Relaxed surfaces of RhNi3Pt2 (P4/mmm)

Miller indices refer to the conventional cell with roughly a = 2.7 Å, c = 10.7 Å. A slab's termination, or an adsorbate's site, needn't be the most stable one. Unless it was free, the lattice is the bulk crystal's, which may come from another functional.

A (103) slab (12 Ni, 8 Pt and 4 Rh atoms, net moment 18.4 μB), relaxed in r2SCAN:
24
Lattice="2.6821 0 0 0 13.4428 0 0 0 20.8391" pbc="T T F"
Pt 0 2.86 7.186
Ni 1.341 5.077 7.192
Pt 0 7.354 7.199
Ni 1.341 0.557 7.259
Ni 1.341 9.562 7.269
Rh 0 11.804 7.257
Ni 1.341 3.517 9.299
Ni 1.341 12.427 9.308
Pt 0 1.263 9.392
Pt 0 5.779 9.364
Ni 1.341 8.03 9.375
Rh 0 10.224 9.352
Pt 0 4.153 11.448
Ni 1.341 1.899 11.54
Ni 1.341 6.432 11.531
Rh 0 8.635 11.487
Ni 1.341 10.829 11.464
Pt 0 13.08 11.475
Ni 1.341 0.339 13.647
Ni 1.341 4.859 13.58
Rh 0 7.055 13.582
Ni 1.341 9.297 13.57
Pt 0 11.504 13.64
Pt 0 2.556 13.653

A (103) slab with O added as an adsorbate (36 Ni, 1 O, 24 Pt and 12 Rh atoms, net moment 55 μB), relaxed in r2SCAN with the first 36 atoms held:
73
Lattice="8.0462 0 0 0 13.4428 0 0 0 20.8391" pbc="T T F"
Pt 0 2.86 5.936
Pt 2.682 2.86 5.936
Pt 5.364 2.86 5.936
Ni 1.341 5.077 5.942
Ni 4.023 5.077 5.942
Ni 6.705 5.077 5.942
Pt 0 7.354 5.949
Pt 2.682 7.354 5.949
Pt 5.364 7.354 5.949
Ni 1.341 0.557 6.009
Ni 4.023 0.557 6.009
Ni 6.705 0.557 6.009
Ni 1.341 9.562 6.019
Ni 4.023 9.562 6.019
Ni 6.705 9.562 6.019
Rh 0 11.804 6.007
Rh 2.682 11.804 6.007
Rh 5.364 11.804 6.007
Ni 1.341 3.517 8.049
Ni 4.023 3.517 8.049
Ni 6.705 3.517 8.049
Pt 0 1.263 8.142
Pt 2.682 1.263 8.142
Pt 5.364 1.263 8.142
Pt 0 5.779 8.114
Pt 2.682 5.779 8.114
Pt 5.364 5.779 8.114
Ni 1.341 8.03 8.125
Ni 4.023 8.03 8.125
Ni 6.705 8.03 8.125
Rh 0 10.224 8.102
Rh 2.682 10.224 8.102
Rh 5.364 10.224 8.102
Ni 1.341 12.427 8.058
Ni 4.023 12.427 8.058
Ni 6.705 12.427 8.058
Pt 0 4.152 10.204
Pt 2.671 4.175 10.226
Pt 5.375 4.175 10.226
Rh 0 8.644 10.223
Rh 2.673 8.637 10.231
Rh 5.373 8.637 10.231
Ni 1.344 10.833 10.206
Ni 4.023 10.827 10.206
Ni 6.703 10.833 10.206
Pt 0 13.075 10.225
Pt 2.683 13.075 10.225
Pt 5.363 13.075 10.225
Ni 1.348 1.898 10.28
Ni 4.023 1.905 10.283
Ni 6.698 1.898 10.28
Ni 1.333 6.44 10.28
Ni 4.023 6.435 10.267
Ni 6.713 6.44 10.28
Rh 2.716 7.064 12.315
Rh 5.33 7.064 12.315
Ni 1.334 9.275 12.314
Ni 4.023 9.278 12.316
Ni 6.712 9.275 12.314
Ni 1.363 0.301 12.399
Ni 4.023 0.316 12.399
Ni 6.684 0.301 12.399
Pt 0 2.459 12.38
Pt 2.684 2.524 12.397
Pt 5.362 2.524 12.397
Ni 1.382 4.79 12.42
Ni 4.023 4.835 12.351
Ni 6.664 4.79 12.42
Rh 0 7.093 12.377
Pt 0 11.486 12.384
Pt 2.683 11.48 12.386
Pt 5.363 11.48 12.386
O 0 5.449 13.444

A (103) slab with O added as an adsorbate (36 Ni, 1 O, 24 Pt and 12 Rh atoms, net moment 53.4 μB), relaxed in r2SCAN with the first 36 atoms held:
73
Lattice="8.0462 0 0 0 13.4428 0 0 0 20.8391" pbc="T T F"
Pt 0 2.86 5.936
Pt 2.682 2.86 5.936
Pt 5.364 2.86 5.936
Ni 1.341 5.077 5.942
Ni 4.023 5.077 5.942
Ni 6.705 5.077 5.942
Pt 0 7.354 5.949
Pt 2.682 7.354 5.949
Pt 5.364 7.354 5.949
Ni 1.341 0.557 6.009
Ni 4.023 0.557 6.009
Ni 6.705 0.557 6.009
Ni 1.341 9.562 6.019
Ni 4.023 9.562 6.019
Ni 6.705 9.562 6.019
Rh 0 11.804 6.007
Rh 2.682 11.804 6.007
Rh 5.364 11.804 6.007
Ni 1.341 3.517 8.049
Ni 4.023 3.517 8.049
Ni 6.705 3.517 8.049
Pt 0 1.263 8.142
Pt 2.682 1.263 8.142
Pt 5.364 1.263 8.142
Pt 0 5.779 8.114
Pt 2.682 5.779 8.114
Pt 5.364 5.779 8.114
Ni 1.341 8.03 8.125
Ni 4.023 8.03 8.125
Ni 6.705 8.03 8.125
Rh 0 10.224 8.102
Rh 2.682 10.224 8.102
Rh 5.364 10.224 8.102
Ni 1.341 12.427 8.058
Ni 4.023 12.427 8.058
Ni 6.705 12.427 8.058
Pt 2.683 4.155 10.194
Pt 5.364 4.154 10.19
Pt 8.045 4.155 10.194
Rh 0.002 8.633 10.21
Rh 2.68 8.633 10.21
Rh 5.364 8.617 10.195
Ni 1.341 10.821 10.238
Ni 4.026 10.831 10.223
Ni 6.702 10.831 10.223
Pt 0.001 13.081 10.221
Pt 2.681 13.081 10.221
Pt 5.364 13.089 10.225
Ni 1.341 1.903 10.286
Ni 4.024 1.903 10.285
Ni 6.704 1.903 10.285
Ni 1.341 6.435 10.284
Ni 4.023 6.434 10.27
Ni 6.705 6.434 10.27
Ni 1.341 4.836 12.329
Ni 4.01 4.879 12.31
Ni 6.719 4.879 12.31
Rh 5.364 7.064 12.304
Ni 4.087 9.342 12.294
Ni 6.642 9.342 12.294
Ni 1.341 0.357 12.39
Ni 4.02 0.356 12.394
Ni 6.708 0.356 12.394
Pt 2.684 2.565 12.399
Pt 5.364 2.575 12.396
Pt 8.044 2.565 12.399
Rh 2.736 7.06 12.409
Rh 7.992 7.06 12.409
Ni 1.341 9.347 12.384
Pt 2.685 11.524 12.385
Pt 5.364 11.546 12.402
Pt 8.043 11.524 12.385
O 1.341 7.904 13.507

A (103) slab with O added as an adsorbate (36 Ni, 1 O, 24 Pt and 12 Rh atoms, net moment 54.8 μB), relaxed in r2SCAN with the first 36 atoms held:
73
Lattice="8.0462 0 0 0 13.4428 0 0 0 20.8391" pbc="T T F"
Pt 0 2.86 5.936
Pt 2.682 2.86 5.936
Pt 5.364 2.86 5.936
Ni 1.341 5.077 5.942
Ni 4.023 5.077 5.942
Ni 6.705 5.077 5.942
Pt 0 7.354 5.949
Pt 2.682 7.354 5.949
Pt 5.364 7.354 5.949
Ni 1.341 0.557 6.009
Ni 4.023 0.557 6.009
Ni 6.705 0.557 6.009
Ni 1.341 9.562 6.019
Ni 4.023 9.562 6.019
Ni 6.705 9.562 6.019
Rh 0 11.804 6.007
Rh 2.682 11.804 6.007
Rh 5.364 11.804 6.007
Ni 1.341 3.517 8.049
Ni 4.023 3.517 8.049
Ni 6.705 3.517 8.049
Pt 0 1.263 8.142
Pt 2.682 1.263 8.142
Pt 5.364 1.263 8.142
Pt 0 5.779 8.114
Pt 2.682 5.779 8.114
Pt 5.364 5.779 8.114
Ni 1.341 8.03 8.125
Ni 4.023 8.03 8.125
Ni 6.705 8.03 8.125
Rh 0 10.224 8.102
Rh 2.682 10.224 8.102
Rh 5.364 10.224 8.102
Ni 1.341 12.427 8.058
Ni 4.023 12.427 8.058
Ni 6.705 12.427 8.058
Pt 2.681 4.145 10.193
Pt 5.365 4.145 10.193
Pt 0 4.156 10.199
Rh 0 8.635 10.205
Rh 2.669 8.631 10.245
Rh 5.377 8.631 10.245
Ni 1.344 10.823 10.213
Ni 4.023 10.821 10.205
Ni 6.703 10.823 10.213
Pt 0 13.08 10.215
Pt 2.682 13.075 10.221
Pt 5.364 13.075 10.221
Ni 1.343 1.896 10.286
Ni 4.023 1.893 10.289
Ni 6.704 1.896 10.286
Ni 1.342 6.427 10.28
Ni 4.023 6.424 10.265
Ni 6.705 6.427 10.28
Ni 1.36 4.832 12.328
Ni 4.023 4.826 12.329
Ni 6.687 4.832 12.328
Rh 2.717 7.015 12.314
Rh 5.329 7.015 12.314
Ni 4.023 9.285 12.331
Ni 1.354 0.337 12.396
Ni 4.023 0.325 12.395
Ni 6.692 0.337 12.396
Pt 0 2.54 12.398
Pt 2.682 2.542 12.401
Pt 5.364 2.542 12.401
Rh 0 6.947 12.369
Ni 1.389 9.312 12.403
Ni 6.657 9.312 12.403
Pt 2.687 11.503 12.384
Pt 5.359 11.503 12.384
Pt 0 11.555 12.369
O 0 8.595 13.395
